Relaxed structures: R-3c GaF3(01-12) on Pnma Ca2Ge(001)

3 cells of GaF3(01-12) on 2 of Ca2Ge(001), with [2-1-10] along [010]; the film is strained by −0.1% and −2.5% in the plane and +0.2% along its normal. The learned potential PET-MAD placed the film on the substrate, for up to three pairs of terminations. DFT then relaxed up to 6 Å on each side of the interface, with the rest of the substrate held and the rest of the film rigid, and the same atoms of each slab alone.

The interface (40 Ca, 108 F, 36 Ga and 20 Ge atoms), relaxed in r2SCAN+rVV10:
204
Lattice="4.8228 0 0 0 15.2309 0 0 0 56" pbc="T T F"
Ca 3.617 3.532 6.549
Ca 3.617 11.148 6.549
Ge 1.203 1.95 7.208
Ca 1.197 6.615 7.207
Ge 1.203 9.566 7.208
Ca 1.197 14.23 7.207
Ca 3.615 1.082 8.71
Ca 3.615 8.698 8.71
Ge 3.609 5.694 8.832
Ge 3.609 13.31 8.832
Ca 1.204 3.701 9.599
Ca 1.204 11.317 9.599
Ca 1.208 7.516 10.878
Ca 1.208 15.131 10.878
Ge 3.617 1.931 11.558
Ge 3.617 9.546 11.558
Ca 3.617 4.983 11.799
Ca 3.617 12.598 11.799
Ca 1.206 2.633 13.172
Ca 1.206 10.248 13.172
Ge 1.206 5.685 13.413
Ge 1.206 13.3 13.413
Ca 3.617 0.141 14.09
Ca 3.617 7.756 14.09
Ca 3.617 3.948 15.38
Ca 3.617 11.564 15.38
Ge 1.206 1.877 16.057
Ge 1.206 9.493 16.057
Ca 1.206 6.44 16.298
Ca 1.206 14.056 16.298
Ca 3.617 1.175 17.671
Ca 3.617 8.79 17.671
Ge 3.617 5.738 17.912
Ge 3.617 13.354 17.912
Ca 1.206 3.667 18.589
Ca 1.206 11.283 18.589
Ca 1.206 7.475 19.879
Ca 1.206 15.09 19.879
Ge 3.617 1.931 20.556
Ge 3.617 9.546 20.556
Ca 3.617 4.983 20.797
Ca 3.617 12.598 20.797
Ca 1.206 2.633 22.17
Ca 1.206 10.248 22.17
Ge 1.206 5.685 22.411
Ge 1.206 13.3 22.411
Ca 3.641 0.118 23.097
Ca 3.642 7.78 23.143
Ca 3.627 3.733 24.236
Ca 3.548 11.269 24.592
Ge 1.246 1.739 24.862
Ge 1.019 9.287 25.045
Ca 1.272 14.062 25.268
Ca 1.248 6.372 25.395
Ca 3.739 1.143 26.74
Ge 3.703 13.316 26.743
Ge 3.61 5.064 26.824
Ca 1.205 3.529 27.213
Ca 1.147 11.079 27.445
Ca 3.822 7.989 27.538
F 1.682 7.423 28.234
F 2.411 2.043 28.256
F 2.965 9.955 28.354
F 1.572 12.84 28.649
F 0.141 1.22 28.884
Ga 3.561 14.317 29.098
Ga 3.565 4.687 29.341
F 0.568 3.65 29.447
F 0.222 9.01 29.446
F 4.447 6.54 29.54
F 4.544 11.538 29.654
Ga 1.493 1.992 29.974
Ga 1.242 7.276 30.064
F 2.574 0.468 30.185
Ga 3.567 10.009 30.167
F 2.145 5.696 30.311
F 0.253 14.296 30.329
F 2.909 3.189 30.402
Ga 1.177 12.656 30.401
F 2.719 8.361 30.484
F 1.998 10.903 30.592
F 2.863 13.32 30.716
F 0.756 2.038 31.718
F 4.325 4.877 31.797
F 0.624 7.473 31.816
F 4.314 9.967 31.859
F 0.43 12.429 32.036
F 2.846 1.49 33.062
F 2.111 4.043 33.077
F 2.803 6.621 33.095
F 2.128 9.145 33.134
F 2.804 11.67 33.125
F 2.148 14.203 33.084
Ga 3.698 5.007 33.5
Ga 1.262 2.487 33.569
Ga 1.266 7.526 33.619
Ga 3.674 10.073 33.642
Ga 1.286 12.612 33.678
Ga 3.655 15.172 33.679
F 0.403 0.879 34.113
F 4.542 3.42 34.11
F 0.403 5.956 34.113
F 4.542 8.497 34.11
F 0.403 11.033 34.113
F 4.542 13.574 34.11
F 3.013 0.101 35.38
F 1.927 2.639 35.381
F 3.013 5.178 35.38
F 1.927 7.716 35.381
F 3.013 10.255 35.38
F 1.927 12.793 35.381
F 0.403 4.404 36.649
F 0.403 9.481 36.649
F 0.403 14.558 36.649
F 4.545 1.864 36.653
F 4.545 6.941 36.653
F 4.545 12.018 36.653
Ga 3.677 0.28 37.151
Ga 1.268 2.819 37.15
Ga 3.677 5.357 37.151
Ga 1.268 7.896 37.15
Ga 3.677 10.434 37.151
Ga 1.268 12.973 37.15
F 2.131 1.235 37.649
F 2.131 6.312 37.649
F 2.131 11.389 37.649
F 2.814 3.771 37.651
F 2.814 8.848 37.651
F 2.814 13.925 37.651
F 4.338 0.454 38.919
F 0.601 2.993 38.919
F 4.338 5.531 38.919
F 0.601 8.069 38.919
F 4.338 10.608 38.919
F 0.601 13.146 38.919
F 2.814 2.219 40.188
F 2.133 4.756 40.191
F 2.814 7.296 40.188
F 2.133 9.833 40.191
F 2.814 12.373 40.188
F 2.133 14.91 40.191
Ga 3.679 0.634 40.689
Ga 1.265 3.172 40.689
Ga 3.679 5.711 40.689
Ga 1.265 8.249 40.689
Ga 3.679 10.788 40.689
Ga 1.265 13.326 40.689
F 0.403 1.586 41.19
F 4.542 4.127 41.188
F 0.403 6.663 41.19
F 4.542 9.204 41.188
F 0.403 11.74 41.19
F 4.542 14.281 41.188
F 3.013 0.807 42.458
F 1.927 3.345 42.458
F 3.013 5.885 42.458
F 1.927 8.422 42.458
F 3.013 10.961 42.458
F 1.927 13.499 42.458
F 0.403 0.034 43.727
F 4.545 2.571 43.73
F 0.403 5.111 43.727
F 4.545 7.648 43.73
F 0.403 10.188 43.727
F 4.545 12.725 43.73
Ga 1.277 3.518 44.185
Ga 1.277 8.595 44.185
Ga 1.277 13.672 44.185
Ga 3.689 0.988 44.266
Ga 3.689 6.065 44.266
Ga 3.689 11.142 44.266
F 2.133 1.939 44.728
F 2.807 4.474 44.72
F 2.133 7.016 44.728
F 2.807 9.551 44.72
F 2.133 12.093 44.728
F 2.807 14.628 44.72
F 0.538 3.697 45.907
F 0.538 8.774 45.907
F 0.538 13.851 45.907
F 4.296 1.164 46.07
F 4.296 6.241 46.07
F 4.296 11.318 46.07
F 2.196 0.324 47.3
F 2.848 2.966 47.298
F 2.196 5.401 47.3
F 2.848 8.043 47.298
F 2.196 10.478 47.3
F 2.848 13.12 47.298
Ga 1.258 3.855 47.59
Ga 1.258 8.932 47.59
Ga 1.258 14.009 47.59
Ga 3.713 1.347 47.937
Ga 3.713 6.424 47.937
Ga 3.713 11.501 47.937
F 0.497 2.346 48.284
F 4.723 4.842 48.345
F 0.497 7.423 48.284
F 4.723 9.919 48.345
F 0.497 12.5 48.284
F 4.723 14.996 48.345
F 3.026 1.509 49.535
F 3.026 6.586 49.535
F 3.026 11.663 49.535

The strained slab of R-3c GaF3(01-12) alone (108 F and 36 Ga atoms), relaxed in r2SCAN+rVV10:
144
Lattice="4.8228 0 0 0 15.2309 0 0 0 34.56" pbc="T T F"
F 1.887 1.956 6.663
F 1.886 7.034 6.664
F 1.887 12.111 6.665
F 4.42 1.106 7.916
F 0.196 3.688 7.86
F 4.421 6.182 7.917
F 0.196 8.766 7.86
F 4.421 11.26 7.917
F 0.196 13.843 7.859
Ga 1.205 2.104 8.264
Ga 1.206 7.182 8.265
Ga 1.206 12.259 8.265
Ga 3.662 4.673 8.614
Ga 3.662 9.751 8.614
Ga 3.662 14.827 8.614
F 2.07 0.485 8.899
F 2.723 3.124 8.905
F 2.07 5.562 8.899
F 2.724 8.203 8.905
F 2.07 10.639 8.898
F 2.723 13.28 8.905
F 0.621 2.282 10.13
F 0.621 7.359 10.13
F 0.62 12.437 10.13
F 4.378 4.833 10.297
F 4.38 9.912 10.297
F 4.377 14.988 10.297
F 2.784 1.512 11.475
F 2.11 4.051 11.48
F 2.785 6.589 11.474
F 2.109 9.131 11.481
F 2.785 11.667 11.475
F 2.109 14.207 11.48
Ga 1.224 2.462 11.935
Ga 1.225 7.539 11.934
Ga 1.225 12.616 11.934
Ga 3.639 5.01 12.018
Ga 3.639 10.087 12.018
Ga 3.639 15.163 12.018
F 0.373 0.878 12.475
F 4.513 3.419 12.473
F 0.373 5.955 12.475
F 4.513 8.496 12.473
F 0.373 11.032 12.475
F 4.513 13.573 12.473
F 2.983 0.099 13.742
F 1.897 2.637 13.743
F 2.983 5.176 13.742
F 1.897 7.714 13.743
F 2.983 10.253 13.742
F 1.897 12.791 13.743
F 4.515 1.863 15.015
F 0.373 4.402 15.012
F 4.515 6.939 15.015
F 0.373 9.479 15.012
F 4.515 12.017 15.015
F 0.373 14.556 15.012
Ga 3.647 0.278 15.513
Ga 1.238 2.818 15.513
Ga 3.647 5.355 15.513
Ga 1.238 7.895 15.513
Ga 3.647 10.432 15.513
Ga 1.238 12.972 15.513
F 2.101 1.234 16.011
F 2.785 3.77 16.014
F 2.101 6.311 16.011
F 2.785 8.847 16.014
F 2.101 11.388 16.011
F 2.785 13.924 16.014
F 4.308 0.452 17.282
F 0.572 2.991 17.281
F 4.308 5.529 17.282
F 0.572 8.068 17.281
F 4.308 10.606 17.282
F 0.572 13.145 17.281
F 2.785 2.217 18.55
F 2.103 4.754 18.554
F 2.785 7.294 18.55
F 2.103 9.831 18.554
F 2.785 12.371 18.55
F 2.103 14.909 18.554
Ga 3.65 0.633 19.051
Ga 1.236 3.17 19.052
Ga 3.65 5.71 19.051
Ga 1.236 8.247 19.052
Ga 3.65 10.787 19.051
Ga 1.236 13.324 19.052
F 0.373 1.585 19.552
F 4.513 4.126 19.55
F 0.373 6.662 19.552
F 4.513 9.203 19.55
F 0.373 11.739 19.552
F 4.513 14.28 19.55
F 2.983 0.806 20.82
F 1.897 3.344 20.82
F 2.983 5.883 20.82
F 1.897 8.421 20.82
F 2.983 10.96 20.82
F 1.897 13.498 20.82
F 0.373 0.032 22.089
F 4.515 2.569 22.092
F 0.373 5.109 22.089
F 4.515 7.646 22.092
F 0.373 10.186 22.089
F 4.515 12.723 22.092
Ga 1.247 3.517 22.547
Ga 1.247 8.594 22.547
Ga 1.247 13.671 22.547
Ga 3.66 0.987 22.628
Ga 3.66 6.064 22.628
Ga 3.66 11.141 22.628
F 2.103 1.938 23.09
F 2.777 4.472 23.082
F 2.103 7.015 23.09
F 2.777 9.549 23.082
F 2.103 12.092 23.09
F 2.777 14.627 23.082
F 0.509 3.696 24.269
F 0.509 8.773 24.269
F 0.509 13.85 24.269
F 4.266 1.163 24.432
F 4.266 6.24 24.432
F 4.266 11.317 24.432
F 2.166 0.323 25.662
F 2.818 2.964 25.66
F 2.166 5.4 25.662
F 2.818 8.041 25.66
F 2.166 10.477 25.662
F 2.818 13.118 25.66
Ga 1.228 3.854 25.952
Ga 1.228 8.931 25.952
Ga 1.228 14.008 25.952
Ga 3.684 1.346 26.299
Ga 3.684 6.423 26.299
Ga 3.684 11.5 26.299
F 0.468 2.344 26.646
F 0.468 7.421 26.646
F 0.468 12.498 26.646
F 4.693 4.841 26.707
F 4.693 9.918 26.707
F 4.693 14.995 26.707
F 2.996 1.508 27.897
F 2.996 6.585 27.897
F 2.996 11.662 27.897
